Relaxed structures from a DFT study of BF3 adsorbed on amorphous InGaZnO4 with 6.9 OH per nm²

They can include metastable forms and reference structures, such as a clean host or a free molecule. Learned potentials proposed many of the starting structures, and made any amorphous part.

A slab (BF3Ga12H14In12O55Zn12), relaxed in r2SCAN+rVV10 with the first 49 atoms held:
109
Lattice="10.829 0 0 0.3179 10.7511 0 0 0 29" pbc="T T F"
H 6.159 1.301 5.038
H 9.985 6.903 5
O 6.706 1.677 5.732
H 1.831 8.44 5.737
O 10.09 6.826 5.95
H 6.772 5.285 6.134
O 8.868 9.608 6.05
O 2.513 8.651 6.381
H 3.297 10.146 6.561
Zn 3.717 7.121 6.902
Zn 6.086 3.032 7.03
O 6.423 4.947 6.963
O 2.601 5.678 7.016
In 7.698 0.346 7.124
Zn 0.766 6.134 7.088
Ga 9.493 8.29 7.071
O 3.888 10.652 7.162
O 5.386 7.717 7.442
O 4.489 2.702 8.114
O 0.259 7.92 8.051
O 1.716 3.176 8.243
Zn 1.709 9.127 8.236
Ga 4.83 9.322 8.173
O 7.258 2.042 8.269
In 2.622 1.39 8.402
H 9.552 5.044 8.396
O 10.501 5.272 8.447
O 8.415 7.617 8.45
O 6.345 10.305 8.376
In 3.377 4.463 8.578
In 6.727 6.307 8.645
O 9.246 10.389 8.787
O 0.994 0.127 8.881
O 3.435 8.629 9.243
In 5.629 1.426 9.6
O 8.09 4.944 9.619
O 4.987 5.459 9.582
Ga 10.218 0.599 9.681
O 9.913 2.411 9.734
Zn 8.079 2.971 9.749
In 10.23 7.105 9.838
In 7.68 9.351 9.783
In 0.573 3.853 9.89
O 3.678 0.929 10.12
O 2.184 5.177 10.183
Zn 4.381 7.154 10.381
O 6.287 7.765 10.385
O 6.467 2.804 10.964
Zn 2.419 8.977 10.968
O 0.564 8.512 10.873
O 6.581 0.083 10.964
O 1.529 2.339 11.236
O 10.41 5.536 11.208
Zn 5.687 4.593 11.264
Ga 8.684 4.981 11.438
O 8.773 8.321 11.405
O 9.983 0.351 11.524
Ga 2.905 1.199 11.849
O 3.265 7.344 11.877
Ga 7.141 7.564 12.134
Ga 10.259 9.341 12.058
O 8.923 3.285 12.155
O 7.174 5.722 12.195
In 2.252 5.484 12.262
O 2.934 10.163 12.354
In 6.48 1.25 12.594
In 10.751 2.139 12.555
O 4.226 4.654 12.596
O 4.399 1.706 12.88
Zn 4.058 8.614 13.139
O 5.936 8.58 13.101
O 0.985 4.121 13.514
Ga 4.763 3.335 13.705
O 1.158 6.681 13.73
O 1.542 1.331 13.771
O 10.705 9.641 13.819
Ga 8.36 3.356 13.942
O 6.575 2.949 13.98
O 7.326 0.046 14.069
H 1.747 7.312 14.212
O 8.225 7.864 14.22
Zn 1.809 10.196 14.161
O 9.63 2.107 14.444
O 9.072 4.962 14.39
Ga 6.937 9.178 14.539
O 2.839 8.554 14.645
Ga 10.933 5.426 14.69
Zn 9.108 0.332 14.757
In 1.716 2.836 15.09
Zn 10.122 8.405 15.145
O 3.765 3.429 15.277
Ga 8.32 6.364 15.342
H 3.203 8.615 15.534
O 10.105 6.702 15.887
H 4.203 3.085 16.064
O 0.881 4.429 16.125
O 6.202 8.944 16.168
O 1.481 10.474 16.25
O 6.874 5.957 16.287
O 9.686 9.96 16.328
F 3.414 0.171 16.376
H 6.398 6.77 16.51
H 5.63 9.662 16.46
H 0.595 10.382 16.65
B 2.19 0.342 17.035
F 1.951 1.837 17
H 0.531 4.495 17.016
H 8.97 9.866 16.964
F 2.537 10.744 18.343

A slab (BF3Ga12H14In12O55Zn12), relaxed in r2SCAN+rVV10 with the first 49 atoms held:
109
Lattice="10.829 0 0 0.3179 10.7511 0 0 0 29" pbc="T T F"
H 6.159 1.301 5.038
H 9.985 6.903 5
O 6.706 1.677 5.732
H 1.831 8.44 5.737
O 10.09 6.826 5.95
H 6.772 5.285 6.134
O 8.868 9.608 6.05
O 2.513 8.651 6.381
H 3.297 10.146 6.561
Zn 3.717 7.121 6.902
Zn 6.086 3.032 7.03
O 6.423 4.947 6.963
O 2.601 5.678 7.016
In 7.698 0.346 7.124
Zn 0.766 6.134 7.088
Ga 9.493 8.29 7.071
O 3.888 10.652 7.162
O 5.386 7.717 7.442
O 4.489 2.702 8.114
O 0.259 7.92 8.051
O 1.716 3.176 8.243
Zn 1.709 9.127 8.236
Ga 4.83 9.322 8.173
O 7.258 2.042 8.269
In 2.622 1.39 8.402
H 9.552 5.044 8.396
O 10.501 5.272 8.447
O 8.415 7.617 8.45
O 6.345 10.305 8.376
In 3.377 4.463 8.578
In 6.727 6.307 8.645
O 9.246 10.389 8.787
O 0.994 0.127 8.881
O 3.435 8.629 9.243
In 5.629 1.426 9.6
O 8.09 4.944 9.619
O 4.987 5.459 9.582
Ga 10.218 0.599 9.681
O 9.913 2.411 9.734
Zn 8.079 2.971 9.749
In 10.23 7.105 9.838
In 7.68 9.351 9.783
In 0.573 3.853 9.89
O 3.678 0.929 10.12
O 2.184 5.177 10.183
Zn 4.381 7.154 10.381
O 6.287 7.765 10.385
O 6.467 2.804 10.964
Zn 2.419 8.977 10.968
O 0.559 8.52 10.872
O 6.59 0.084 10.973
O 1.536 2.349 11.219
O 10.405 5.534 11.203
Zn 5.668 4.574 11.295
Ga 8.68 4.982 11.439
O 8.761 8.309 11.439
O 9.972 0.352 11.525
Ga 2.92 1.217 11.851
O 3.287 7.336 11.896
Ga 7.106 7.55 12.081
Ga 10.249 9.339 12.067
O 8.904 3.305 12.19
O 7.176 5.724 12.204
In 2.276 5.444 12.279
O 3.035 10.145 12.31
In 10.741 2.175 12.535
In 6.525 1.278 12.601
O 4.233 4.62 12.641
O 4.429 1.692 12.872
O 5.999 8.517 13.155
Zn 4.106 8.565 13.181
O 0.971 4.088 13.53
O 1.519 1.292 13.695
O 1.217 6.649 13.743
Ga 4.735 3.29 13.775
O 10.764 9.621 13.806
O 6.582 2.972 13.993
Ga 8.372 3.414 13.997
Zn 1.871 10.173 13.965
O 7.386 0.064 14.079
H 1.782 7.29 14.231
O 9.659 2.152 14.461
O 9.092 5.026 14.452
O 8.328 8.031 14.583
Ga 6.933 9.228 14.605
Zn 9.18 0.338 14.721
Ga 10.981 5.424 14.725
O 2.821 8.619 14.674
In 1.589 2.73 15.139
O 3.664 3.296 15.289
Zn 10.253 8.486 15.297
Ga 8.433 6.426 15.506
H 3.259 8.793 15.518
O 10.247 6.73 15.951
O 5.837 9.095 16.024
F 3.174 0.165 16.066
H 4.024 2.909 16.103
O 0.915 4.416 16.149
H 5.387 9.908 16.282
O 10.235 10.207 16.319
O 7.023 5.914 16.459
H 0.524 0.669 16.644
O 1.237 1.335 16.748
H 6.463 6.664 16.692
H 0.57 4.513 17.041
H 9.75 10.216 17.149
B 2.534 0.756 17.207
F 3.321 1.844 17.594
F 2.663 10.573 18.176

A slab (BF3Ga12H14In12O55Zn12), relaxed in r2SCAN+rVV10 with the first 49 atoms held:
109
Lattice="10.829 0 0 0.3179 10.7511 0 0 0 29" pbc="T T F"
H 6.159 1.301 5.038
H 9.985 6.903 5
O 6.706 1.677 5.732
H 1.831 8.44 5.737
O 10.09 6.826 5.95
H 6.772 5.285 6.134
O 8.868 9.608 6.05
O 2.513 8.651 6.381
H 3.297 10.146 6.561
Zn 3.717 7.121 6.902
Zn 6.086 3.032 7.03
O 6.423 4.947 6.963
O 2.601 5.678 7.016
In 7.698 0.346 7.124
Zn 0.766 6.134 7.088
Ga 9.493 8.29 7.071
O 3.888 10.652 7.162
O 5.386 7.717 7.442
O 4.489 2.702 8.114
O 0.259 7.92 8.051
O 1.716 3.176 8.243
Zn 1.709 9.127 8.236
Ga 4.83 9.322 8.173
O 7.258 2.042 8.269
In 2.622 1.39 8.402
H 9.552 5.044 8.396
O 10.501 5.272 8.447
O 8.415 7.617 8.45
O 6.345 10.305 8.376
In 3.377 4.463 8.578
In 6.727 6.307 8.645
O 9.246 10.389 8.787
O 0.994 0.127 8.881
O 3.435 8.629 9.243
In 5.629 1.426 9.6
O 8.09 4.944 9.619
O 4.987 5.459 9.582
Ga 10.218 0.599 9.681
O 9.913 2.411 9.734
Zn 8.079 2.971 9.749
In 10.23 7.105 9.838
In 7.68 9.351 9.783
In 0.573 3.853 9.89
O 3.678 0.929 10.12
O 2.184 5.177 10.183
Zn 4.381 7.154 10.381
O 6.287 7.765 10.385
O 6.467 2.804 10.964
Zn 2.419 8.977 10.968
O 0.565 8.511 10.872
O 6.576 0.081 10.964
O 1.532 2.343 11.242
O 10.413 5.537 11.21
Zn 5.695 4.597 11.261
Ga 8.687 4.979 11.436
O 8.774 8.322 11.399
O 9.989 0.353 11.525
Ga 2.903 1.199 11.848
O 3.261 7.344 11.876
Ga 7.145 7.564 12.138
Ga 10.259 9.342 12.054
O 8.931 3.283 12.151
O 7.18 5.721 12.196
In 2.253 5.479 12.264
O 2.927 10.165 12.354
In 6.47 1.25 12.593
In 10.757 2.139 12.562
O 4.237 4.667 12.594
O 4.388 1.714 12.891
Zn 4.053 8.618 13.134
O 5.929 8.583 13.093
O 0.976 4.115 13.521
Ga 4.767 3.34 13.701
O 1.169 6.675 13.748
O 1.544 1.328 13.784
O 10.697 9.633 13.818
Ga 8.362 3.343 13.935
O 6.577 2.953 13.963
O 7.319 0.043 14.061
H 1.756 7.309 14.228
O 8.213 7.853 14.192
Zn 1.799 10.192 14.169
O 9.63 2.097 14.446
O 9.074 4.942 14.403
Ga 6.933 9.176 14.529
Ga 10.935 5.421 14.698
O 2.849 8.559 14.651
Zn 9.1 0.326 14.756
In 1.72 2.83 15.104
Zn 10.108 8.394 15.136
O 3.776 3.378 15.276
Ga 8.301 6.352 15.317
H 3.22 8.658 15.534
H 4.027 4.028 15.941
O 10.08 6.693 15.884
O 0.95 4.469 16.139
O 6.809 5.98 16.214
O 6.209 8.932 16.163
O 9.625 9.933 16.318
O 1.416 10.418 16.252
F 3.337 0.118 16.419
H 6.378 6.815 16.452
H 5.646 9.652 16.47
H 0.524 10.34 16.643
H 8.893 9.838 16.934
F 1.848 1.797 16.992
H 0.551 4.497 17.013
B 2.107 0.302 17.052
F 2.423 10.725 18.365
